Relaxed surfaces of VC2Ti2O3LiMg (R3m)

Miller indices refer to the conventional cell with roughly a = 3.0 Å, c = 36.8 Å. A slab's termination, or an adsorbate's site, needn't be the most stable one. Unless it was free, the lattice is the bulk crystal's, which may come from another functional.

A (0001) slab (4 C, 2 Li, 2 Mg, 6 O, 4 Ti and 2 V atoms), relaxed in r2SCAN with the first 8 atoms held:
20
Lattice="2.988 0 0 0 5.1754 0 0 0 26.8985" pbc="T T F"
Ti 0 1.725 12.176
Ti 1.494 4.313 12.176
C 1.494 0.863 13.323
C 0 3.45 13.323
V 0 0 14.508
V 1.494 2.588 14.508
C 0 1.725 15.7
C 1.494 4.313 15.7
Li 0.003 0.251 7.517
O 1.495 4.486 8.345
O 0.003 1.682 8.598
Mg 0.001 3.474 9.009
Mg 1.496 0.926 9.494
O 0 0.009 10.98
O 1.495 2.573 11.014
Ti 1.494 0.839 16.847
Ti 0.001 3.482 16.901
O 0 0.046 18.001
O 1.493 2.522 18.097
Li 2.987 1.693 18.937

A (0001) slab (2 C, 1 Li, 1 Mg, 3 O, 2 Ti and 1 V atoms), relaxed in r2SCAN with the first 4 atoms held:
10
Lattice="2.988 0 0 -1.494 2.5877 0 0 0 25.7648" pbc="T T F"
Ti 0 0 11.042
C 0 1.725 12.189
V 1.494 0.863 13.375
C 0 0 14.566
O 0 0 7.262
Mg 0 1.725 7.599
O 1.494 0.863 10.025
Ti 0 1.725 15.691
O 1.494 0.863 17.034
Li 0 0 17.896

A (0001) slab (8 C, 4 Li, 4 Mg, 12 O, 8 Ti and 4 V atoms), relaxed in r2SCAN with the first 16 atoms held:
40
Lattice="5.976 0 0 2.988 5.1754 0 0 0 26.8985" pbc="T T F"
Ti 1.494 0.863 12.176
Ti 4.482 0.863 12.176
Ti 2.988 3.45 12.176
Ti 5.976 3.45 12.176
C 2.988 1.725 13.323
C 5.976 1.725 13.323
C 4.482 4.313 13.323
C 7.47 4.313 13.323
V 0 0 14.508
V 2.988 0 14.508
V 1.494 2.588 14.508
V 4.482 2.588 14.508
C 1.494 0.863 15.7
C 4.482 0.863 15.7
C 2.988 3.45 15.7
C 5.976 3.45 15.7
Li 0.221 0.127 7.516
Li 4.699 2.713 7.516
O 4.632 0.949 8.342
O 3.138 3.537 8.342
O 1.457 0.841 8.598
O 5.936 3.427 8.596
Mg 3.01 1.738 9.008
Mg 7.489 4.324 9.001
Mg 6.031 1.756 9.493
Mg 4.536 4.345 9.493
O 0.01 0.006 10.98
O 4.491 2.593 10.979
O 7.459 2.581 11.014
O 5.965 5.169 11.014
Ti 5.958 1.715 16.846
Ti 4.464 4.302 16.846
Ti 3.018 1.742 16.903
Ti 7.5 4.33 16.903
O 0.039 0.023 18.001
O 4.521 2.61 18.001
O 7.412 2.554 18.098
O 5.918 5.142 18.098
Li 1.465 0.846 18.937
Li 5.947 3.434 18.937
